Relaxed structures from a DFT study of Mg on Al's site at the threading mixed (a+c) dislocation in AlN (P63mc)

They can include metastable forms and reference structures, such as a clean host or a free molecule. Learned potentials proposed many of the starting structures, and made any amorphous part.

The defect in the dipole's cell (Al335MgN336, net moment 1 μB), relaxed in r2SCAN:
672
Lattice="18.421 -18.8895 1.8583 18.7425 18.8895 -2.6399 0 0 9.9566" pbc="T T T"
N 22.89 11.659 -1.551
N 16.715 11.721 -1.478
Al 27.487 7.236 -1.405
N 19.829 11.7 -1.433
N 15.385 14.454 -1.379
Al 25.935 9.856 -1.27
N 21.555 14.38 -1.285
Al 13.497 9.946 -1.166
N 18.475 14.427 -1.247
Al 24.433 7.211 -1.08
Al 26.068 4.581 -1.039
Al 15.11 7.203 -1.007
Al 22.872 9.875 -1.004
Al 24.457 12.523 -1.023
N 20.386 17.102 -0.975
N 17.302 17.16 -0.953
Al 18.26 7.212 -0.889
Al 21.366 7.203 -0.913
Al 16.656 9.913 -0.948
Al 19.784 9.897 -0.898
Al 15.159 12.661 -0.946
Al 27.894 2.028 -0.759
Al 16.836 4.514 -0.801
Al 19.959 4.518 -0.77
Al 23.037 4.52 -0.84
Al 18.295 12.606 -0.805
Al 21.401 12.573 -0.828
Al 31.404 1.25 -0.651
Al 24.849 1.85 -0.669
Al 34.495 0.991 -0.618
Al 18.683 1.818 -0.578
Al 21.771 1.819 -0.6
Al 16.93 15.326 -0.613
Al 20.064 15.287 -0.58
Al 29.578 -0.497 -0.501
Al 23.587 -0.878 -0.379
Al 26.659 -0.805 -0.384
N 31.869 4.672 -0.295
Al 18.898 18.01 -0.27
N 30.219 -4.376 -0.113
Al 9.441 0.451 -0.074
Al 33.415 3.707 -0.082
N 7.096 4.413 -0.017
Al 28.594 -3.481 0.083
Al 6.551 0.777 0.053
Al 3.494 0.867 0.063
Al 13.18 -3.684 0.236
N 28.991 4.634 0.341
N 8.837 7.098 0.298
Al 5.431 3.536 0.388
N 10.404 9.913 0.445
Al 30.313 -6.163 0.498
N 10.376 4.269 0.476
N 27.44 7.248 0.475
N 8.716 -4.668 0.631
Al 8.621 3.432 0.6
N 11.967 7.116 0.646
N 25.897 9.88 0.614
Al 11.767 -6.375 0.71
Al 30.56 3.852 0.749
Al 7.196 6.206 0.698
N 7.169 -7.276 0.79
N 26.055 4.559 0.841
N 24.414 7.211 0.807
N 13.518 9.952 0.752
Mg 32.02 -3.53 0.892
Al 29.02 6.396 0.892
N 15.126 7.194 0.907
N 22.848 9.89 0.888
N 24.409 12.56 0.864
Al 10.255 -9.022 0.979
Al 10.271 -3.88 0.999
N 32.648 -1.538 0.988
N 13.68 4.41 0.96
Al 10.365 6.123 1.037
N 18.269 7.208 1.015
N 21.365 7.201 0.983
Al 27.471 9.006 1.042
N 16.662 9.926 0.96
N 19.777 9.907 1.002
N 15.15 12.684 0.973
N 27.94 1.953 1.125
N 16.856 4.494 1.107
N 19.976 4.505 1.13
N 23.047 4.507 1.052
N 18.281 12.625 1.1
N 21.369 12.599 1.068
Al 8.742 -6.417 1.202
N 5.818 -4.575 1.163
N 31.411 1.419 1.239
N 24.875 1.822 1.231
Al 11.94 8.973 1.184
N 34.503 1.047 1.285
N 12.504 1.609 1.327
N 15.609 1.761 1.313
N 18.706 1.799 1.324
N 21.794 1.801 1.301
Al 25.982 6.347 1.312
Al 13.516 11.793 1.336
N 20.014 15.324 1.321
N 16.902 15.369 1.304
N 29.561 -0.528 1.371
Al 27.624 3.745 1.397
Al 13.558 6.257 1.412
Al 24.406 8.986 1.37
N 7.792 -1.97 1.496
N 20.528 -0.909 1.534
N 23.61 -0.9 1.521
N 26.672 -0.839 1.511
Al 12.163 3.437 1.538
Al 22.928 6.306 1.545
Al 15.074 9.025 1.451
Al 22.905 11.654 1.537
N 4.723 -1.835 1.602
N 11.32 -1.334 1.632
N 14.354 -0.998 1.635
N 17.442 -0.92 1.57
Al 34.262 -0.793 1.639
Al 24.617 3.633 1.645
Al 16.714 6.315 1.593
Al 19.839 6.312 1.633
Al 18.22 9.014 1.578
Al 21.329 8.991 1.551
Al 16.688 11.731 1.587
Al 19.822 11.691 1.645
N 18.854 18.056 1.628
N 22.324 -14.388 1.712
N 19.208 -14.337 1.733
Al 7.379 -3.751 1.726
N 22.345 -3.618 1.735
Al 15.324 3.581 1.715
Al 15.266 14.471 1.693
N 19.246 -3.615 1.756
N 25.473 -3.59 1.797
Al 31.324 -0.499 1.787
N 9.414 0.484 1.789
Al 18.453 3.613 1.775
Al 21.551 3.611 1.754
N 33.387 3.793 1.789
Al 18.436 14.399 1.815
Al 21.537 14.358 1.797
N 16.154 -14.269 1.895
N 20.933 -11.685 1.875
N 24.081 -11.736 1.929
N 22.55 -9.019 1.934
N 20.941 -6.317 1.877
N 24.065 -6.32 1.912
N 16.176 -3.636 1.866
N 6.56 0.817 1.943
Al 23.377 0.918 1.942
Al 26.478 0.997 1.884
Al 29.575 1.388 1.931
Al 18.84 -17.977 1.954
N 17.836 -11.644 1.978
N 19.432 -8.991 1.962
N 17.844 -6.309 1.964
Al 4.388 -3.644 1.977
N 28.657 -3.473 2.005
Al 14.13 0.832 2.009
N 3.512 0.897 1.961
Al 17.201 0.897 1.991
Al 20.286 0.906 1.976
Al 33.039 2.012 2.048
N 16.344 -8.98 2.135
N 25.695 -9.028 2.051
N 27.213 -6.26 2.08
N 13.154 -3.761 2.103
Al 17.282 17.127 2.116
Al 20.36 17.074 2.099
Al 20.732 -15.297 2.217
N 14.78 -6.342 2.188
Al 19.021 -1.803 2.21
Al 22.105 -1.8 2.186
Al 25.197 -1.761 2.197
Al 28.296 -1.62 2.201
Al 11.174 0.52 2.175
Al 17.665 -15.256 2.304
N 14.768 -11.609 2.254
Al 15.95 -1.825 2.284
Al 9.485 -1.487 2.331
Al 6.34 -1.019 2.277
Al 3.238 -0.924 2.334
N 5.453 3.572 2.295
Al 22.475 -12.617 2.425
N 30.388 -6.13 2.429
Al 20.816 -4.507 2.379
Al 23.932 -4.497 2.399
Al 12.9 -1.97 2.395
Al 19.375 -12.58 2.455
Al 20.984 -9.902 2.513
N 13.268 -8.974 2.453
Al 19.407 -7.199 2.527
Al 22.507 -7.212 2.494
Al 17.742 -4.506 2.455
Al 27.094 -4.417 2.537
N 8.637 3.437 2.49
N 30.416 3.721 2.523
Al 16.32 -12.535 2.649
Al 17.902 -9.878 2.623
Al 24.105 -9.931 2.553
Al 25.645 -7.197 2.592
N 11.716 -6.345 2.589
Al 8.192 1.592 2.648
N 7.224 6.225 2.607
N 11.727 -11.599 2.674
Al 27.245 -9.95 2.743
Al 16.346 -7.203 2.696
Al 14.72 -4.552 2.655
Al 5.11 1.742 2.656
Al 2.027 1.802 2.663
Al 28.79 -7.127 2.841
N 10.146 -3.664 2.77
Al 31.962 4.616 2.823
N 28.957 6.368 2.773
Al 14.841 -9.856 2.884
N 10.206 -8.998 2.86
N 27.423 8.983 2.926
Al 13.296 -12.488 3.045
Al 13.297 -7.21 3.013
Al 30.299 -4.296 2.983
Al 7.1 4.374 3.046
N 10.42 6.124 2.959
N 8.688 -6.364 3.081
Al 11.705 -4.556 3.104
N 32.11 -3.382 3.123
N 11.975 8.961 3.101
N 25.928 6.314 3.199
Al 11.789 -9.856 3.27
N 27.522 3.674 3.263
N 13.585 6.242 3.323
N 24.369 8.969 3.259
N 13.548 11.795 3.254
N 12.143 3.448 3.43
N 22.888 6.282 3.439
Al 8.808 7.086 3.358
N 15.094 9.021 3.362
N 21.311 8.984 3.447
N 22.89 11.659 3.427
Al 10.262 -7.25 3.451
N 34.227 -0.749 3.533
N 24.552 3.592 3.537
Al 29.086 4.626 3.453
N 16.711 6.301 3.499
N 19.816 6.294 3.533
N 18.22 9.012 3.48
Al 10.38 9.907 3.506
N 16.708 11.746 3.496
N 19.828 11.7 3.545
N 7.281 -3.666 3.592
N 15.302 3.56 3.622
Al 10.419 4.295 3.56
Al 27.485 7.239 3.573
N 15.318 14.516 3.624
Al 8.834 -4.627 3.748
N 31.296 -0.498 3.658
N 18.419 3.587 3.678
N 21.504 3.579 3.653
Al 11.949 7.125 3.706
Al 25.935 9.857 3.708
N 18.472 14.423 3.722
N 21.555 14.379 3.692
N 23.329 0.879 3.843
N 26.431 0.952 3.787
N 29.532 1.336 3.821
Al 13.499 9.946 3.814
N 18.854 -17.945 3.854
Al 7.217 -7.259 3.887
N 4.321 -3.599 3.869
N 14.104 0.798 3.904
N 17.165 0.863 3.89
N 20.243 0.872 3.877
N 33.027 2.061 3.93
Al 26.066 4.583 3.939
Al 24.432 7.211 3.898
Al 32.629 -1.618 4.02
Al 13.656 4.452 4.021
Al 15.111 7.205 3.972
Al 16.654 9.923 4.027
Al 22.871 9.875 3.974
Al 24.457 12.523 3.955
Al 15.144 12.66 4.035
N 20.387 17.102 4.002
N 17.308 17.165 4.02
N 20.748 -15.268 4.119
N 18.981 -1.836 4.109
N 22.069 -1.833 4.087
N 25.167 -1.799 4.1
N 28.26 -1.676 4.098
N 11.155 0.551 4.051
Al 23.036 4.521 4.138
Al 18.259 7.215 4.089
Al 21.366 7.204 4.065
Al 19.784 9.898 4.081
Al 21.402 12.572 4.15
N 17.669 -15.221 4.199
N 15.909 -1.864 4.18
N 9.427 -1.382 4.233
N 6.283 -0.965 4.18
N 3.184 -0.878 4.234
Al 27.888 2.038 4.221
Al 16.836 4.515 4.177
Al 19.959 4.519 4.208
Al 18.299 12.605 4.177
N 22.487 -12.594 4.328
Al 5.83 -4.598 4.26
N 17.701 -4.534 4.349
N 20.787 -4.529 4.278
N 23.918 -4.519 4.306
N 12.882 -2.025 4.274
Al 31.404 1.266 4.332
Al 24.847 1.852 4.31
N 19.374 -12.559 4.352
N 20.979 -9.893 4.413
N 19.383 -7.207 4.423
N 22.5 -7.218 4.398
Al 34.492 0.993 4.351
Al 12.504 1.674 4.397
Al 15.593 1.792 4.387
Al 18.683 1.819 4.4
Al 21.77 1.819 4.378
Al 16.98 15.344 4.381
Al 20.07 15.287 4.398
N 16.303 -12.509 4.535
N 17.881 -9.87 4.515
N 24.117 -9.924 4.461
N 25.658 -7.206 4.505
N 14.659 -4.587 4.539
N 27.104 -4.441 4.452
Al 29.579 -0.475 4.48
N 8.141 1.656 4.539
Al 17.372 -17.033 4.586
N 16.304 -7.215 4.584
Al 7.739 -2.045 4.595
Al 17.426 -0.895 4.647
Al 20.507 -0.89 4.611
Al 23.589 -0.878 4.599
Al 26.658 -0.797 4.597
N 1.984 1.845 4.562
N 5.069 1.789 4.555
N 27.273 -9.957 4.659
Al 4.692 -1.868 4.679
Al 11.29 -1.214 4.726
Al 14.341 -0.955 4.711
N 31.879 4.686 4.689
Al 18.906 18.014 4.71
Al 19.246 -14.37 4.815
Al 22.345 -14.417 4.786
N 14.803 -9.859 4.77
N 28.829 -7.139 4.758
Al 19.233 -3.597 4.835
Al 22.325 -3.599 4.809
N 13.253 -12.495 4.924
N 13.241 -7.236 4.897
N 30.351 -4.284 4.885
Al 25.447 -3.562 4.867
Al 9.44 0.451 4.904
Al 33.417 3.711 4.899
Al 16.214 -14.306 4.987
Al 20.948 -11.698 4.953
Al 24.076 -11.748 4.998
Al 19.443 -8.988 5.043
Al 22.546 -9.016 5.009
Al 17.851 -6.295 5.048
Al 20.934 -6.304 4.955
Al 24.049 -6.306 4.985
N 11.621 -4.635 4.972
Al 16.176 -3.609 4.951
Al 6.55 0.776 5.031
Al 3.493 0.867 5.041
N 7.096 4.413 4.961
Al 17.873 -11.657 5.064
Al 25.676 -9.027 5.118
Al 28.617 -3.424 5.057
N 11.742 -9.876 5.151
Al 16.372 -8.977 5.224
Al 27.189 -6.245 5.151
Al 13.18 -3.684 5.214
Al 14.826 -11.626 5.346
N 10.205 -7.279 5.331
Al 14.801 -6.321 5.282
N 28.975 4.651 5.314
N 8.836 7.097 5.275
Al 5.43 3.536 5.366
N 10.405 9.91 5.42
Al 13.312 -8.985 5.547
Al 30.362 -6.142 5.487
N 10.375 4.268 5.454
N 27.436 7.253 5.454
N 8.716 -4.668 5.61
Al 8.621 3.431 5.577
N 11.967 7.115 5.624
N 25.896 9.882 5.593
Al 11.768 -6.375 5.688
Al 30.549 3.896 5.711
Al 7.196 6.205 5.676
N 13.521 9.946 5.731
Al 11.787 -11.623 5.772
N 7.169 -7.276 5.768
N 26.053 4.56 5.82
N 24.413 7.212 5.785
N 24.409 12.561 5.842
N 32.653 -1.556 5.928
N 13.68 4.409 5.938
Al 29.015 6.408 5.873
N 15.127 7.192 5.885
N 16.665 9.922 5.934
N 22.848 9.89 5.867
N 15.161 12.667 5.938
Al 10.255 -9.021 5.957
Al 10.272 -3.88 5.977
N 23.046 4.507 6.031
Al 10.365 6.122 6.015
N 18.27 7.207 5.992
N 21.365 7.201 5.961
Al 27.469 9.01 6.021
N 19.778 9.906 5.98
N 21.37 12.599 6.046
N 5.818 -4.576 6.141
N 27.941 1.957 6.105
N 16.856 4.494 6.085
N 19.976 4.504 6.108
N 18.285 12.625 6.081
Al 8.742 -6.417 6.18
Al 32.348 -3.357 6.179
N 31.434 1.38 6.23
N 24.876 1.822 6.209
Al 11.94 8.971 6.163
N 34.505 1.045 6.257
N 12.504 1.609 6.306
N 15.609 1.76 6.291
N 18.706 1.799 6.302
N 21.795 1.801 6.279
Al 25.98 6.348 6.29
Al 24.406 8.987 6.349
Al 13.523 11.786 6.322
N 20.02 15.323 6.298
N 16.928 15.372 6.274
N 29.563 -0.529 6.351
Al 27.623 3.748 6.379
Al 13.558 6.257 6.39
Al 15.077 9.022 6.43
N 17.329 -16.989 6.482
N 7.792 -1.97 6.474
N 17.442 -0.92 6.548
N 20.528 -0.909 6.512
N 23.611 -0.901 6.499
N 26.674 -0.839 6.491
Al 12.164 3.437 6.517
Al 22.927 6.306 6.523
Al 21.33 8.991 6.529
Al 22.906 11.654 6.516
N 4.723 -1.836 6.58
N 11.32 -1.334 6.61
N 14.355 -0.998 6.613
Al 34.281 -0.782 6.611
Al 24.616 3.632 6.624
Al 16.715 6.314 6.572
Al 19.839 6.311 6.611
Al 18.221 9.012 6.556
Al 16.694 11.721 6.571
Al 19.825 11.689 6.625
N 18.859 18.056 6.607
N 22.324 -14.388 6.69
N 19.208 -14.336 6.711
Al 7.38 -3.751 6.704
N 19.247 -3.615 6.734
N 22.346 -3.618 6.713
Al 15.324 3.581 6.693
Al 21.551 3.611 6.732
Al 15.306 14.441 6.704
N 16.177 -3.635 6.844
N 25.477 -3.592 6.774
Al 31.323 -0.502 6.767
N 9.414 0.483 6.767
Al 18.453 3.613 6.753
N 33.39 3.786 6.77
Al 18.447 14.397 6.807
Al 21.54 14.357 6.777
Al 18.838 -17.977 6.93
N 16.154 -14.266 6.873
N 20.934 -11.685 6.853
N 24.081 -11.736 6.907
N 19.432 -8.99 6.94
N 22.55 -9.019 6.913
N 17.845 -6.308 6.942
N 20.941 -6.316 6.855
N 24.066 -6.321 6.891
N 6.56 0.817 6.921
N 3.512 0.897 6.939
Al 23.378 0.918 6.92
Al 26.481 0.997 6.864
Al 29.588 1.401 6.907
N 17.837 -11.643 6.956
N 25.695 -9.029 7.029
Al 4.389 -3.645 6.955
N 28.672 -3.483 6.96
Al 14.13 0.832 6.987
Al 17.201 0.897 6.969
Al 20.286 0.906 6.954
Al 33.045 2.006 7.028
N 16.345 -8.978 7.113
N 27.215 -6.264 7.06
N 13.155 -3.76 7.081
Al 17.293 17.123 7.103
Al 20.363 17.073 7.08
Al 20.732 -15.297 7.195
N 14.771 -11.604 7.232
N 14.78 -6.342 7.166
Al 19.021 -1.803 7.188
Al 22.106 -1.8 7.164
Al 25.198 -1.762 7.176
Al 28.3 -1.627 7.18
Al 11.174 0.52 7.154
Al 17.665 -15.255 7.282
Al 15.95 -1.825 7.262
Al 9.485 -1.488 7.31
Al 6.341 -1.019 7.255
Al 3.24 -0.925 7.312
N 5.453 3.571 7.273
Al 19.375 -12.58 7.434
Al 22.475 -12.618 7.403
N 13.269 -8.973 7.431
N 30.403 -6.148 7.4
Al 17.743 -4.506 7.434
Al 20.816 -4.507 7.357
Al 23.933 -4.498 7.376
Al 12.9 -1.97 7.373
Al 20.985 -9.902 7.492
Al 24.105 -9.931 7.531
Al 19.407 -7.199 7.505
Al 22.507 -7.212 7.472
Al 27.104 -4.418 7.511
N 8.636 3.436 7.468
N 30.414 3.704 7.479
Al 16.32 -12.533 7.627
Al 17.902 -9.877 7.601
Al 25.645 -7.198 7.571
N 11.717 -6.344 7.567
Al 14.721 -4.552 7.633
Al 8.192 1.592 7.626
Al 5.11 1.741 7.634
Al 2.029 1.802 7.641
N 7.223 6.222 7.585
N 11.727 -11.596 7.652
Al 27.246 -9.951 7.719
Al 16.347 -7.202 7.674
N 10.146 -3.663 7.748
N 10.205 -8.996 7.838
Al 28.796 -7.13 7.815
Al 31.96 4.605 7.797
N 28.959 6.361 7.754
Al 14.842 -9.853 7.863
N 10.419 6.122 7.938
N 27.424 8.981 7.905
Al 13.299 -12.476 8.026
Al 13.298 -7.209 7.991
Al 30.383 -4.321 8.002
N 32.178 -3.443 8.029
Al 7.099 4.373 8.024
N 8.688 -6.363 8.059
Al 11.705 -4.556 8.082
N 11.972 8.956 8.08
Al 11.789 -9.853 8.248
N 27.527 3.671 8.245
N 25.929 6.313 8.177
N 24.369 8.969 8.238
N 13.535 11.794 8.239
N 13.585 6.24 8.301
Al 8.806 7.082 8.336
N 15.092 9.017 8.341
Al 10.262 -7.248 8.43
N 12.143 3.447 8.408
Al 29.095 4.617 8.436
N 22.889 6.281 8.418
N 21.312 8.983 8.426
N 34.238 -0.752 8.502
N 24.554 3.59 8.516
Al 10.419 4.294 8.539
N 16.711 6.299 8.477
N 19.817 6.292 8.511
N 18.222 9.006 8.459
Al 10.372 9.895 8.484
N 7.281 -3.666 8.57
N 31.306 -0.533 8.64
N 15.302 3.559 8.6
N 21.505 3.578 8.631
Al 8.834 -4.626 8.727
N 18.42 3.587 8.657
Al 11.949 7.123 8.684
N 18.855 -17.944 8.832
N 4.323 -3.599 8.847
N 23.33 0.879 8.821
N 26.432 0.948 8.767
N 29.536 1.317 8.793
Al 7.217 -7.258 8.865
N 14.103 0.797 8.883
N 17.165 0.863 8.868
N 20.243 0.872 8.855
N 33.028 2.049 8.908
Al 32.666 -1.621 9.037
N 11.155 0.551 9.029
Al 13.656 4.451 8.999
N 20.749 -15.268 9.098
N 18.98 -1.836 9.088
N 22.067 -1.833 9.065
N 25.163 -1.801 9.077
N 28.256 -1.698 9.076
N 17.67 -15.222 9.177
Al 5.831 -4.598 9.238
N 15.909 -1.864 9.158
N 9.428 -1.382 9.212
N 6.284 -0.965 9.158
N 3.186 -0.878 9.212
N 19.373 -12.559 9.33
N 22.486 -12.595 9.306
N 17.7 -4.534 9.327
N 20.784 -4.529 9.257
N 23.908 -4.521 9.283
N 12.881 -2.025 9.252
N 20.978 -9.894 9.391
N 24.114 -9.927 9.439
N 19.381 -7.208 9.401
N 22.496 -7.219 9.376
N 27.071 -4.452 9.426
Al 12.504 1.674 9.376
Al 15.592 1.791 9.366
N 16.302 -12.51 9.513
N 17.88 -9.87 9.493
N 25.648 -7.213 9.483
N 14.659 -4.588 9.518
N 8.141 1.656 9.517
N 1.984 1.846 9.54
N 5.069 1.789 9.533
Al 17.374 -17.032 9.564
N 27.268 -9.966 9.636
N 16.303 -7.216 9.563
Al 7.739 -2.045 9.573
Al 17.425 -0.896 9.625
Al 20.506 -0.89 9.59
N 14.802 -9.861 9.749
N 28.805 -7.171 9.731
Al 4.693 -1.868 9.658
Al 11.29 -1.215 9.705
Al 14.341 -0.955 9.689
Al 19.247 -14.37 9.793
Al 22.345 -14.417 9.765
Al 19.231 -3.597 9.813
Al 22.32 -3.6 9.787
Al 25.435 -3.566 9.843
N 13.251 -12.502 9.903
Al 20.948 -11.699 9.931
N 13.24 -7.237 9.876
Al 20.932 -6.304 9.933
Al 16.175 -3.609 9.929
Al 16.214 -14.307 9.966
Al 17.872 -11.658 10.043
Al 24.075 -11.75 9.976
Al 19.442 -8.989 10.021
Al 22.544 -9.018 9.987
Al 17.85 -6.296 10.026
Al 24.044 -6.307 9.963
N 11.621 -4.635 9.951
N 11.741 -9.878 10.13
Al 25.673 -9.031 10.096
Al 27.179 -6.254 10.123
Al 16.371 -8.978 10.203
Al 14.825 -11.63 10.327
N 10.205 -7.28 10.309
Al 14.801 -6.322 10.26
Al 13.312 -8.986 10.526
Al 11.787 -11.625 10.752
N 17.329 -16.991 11.461
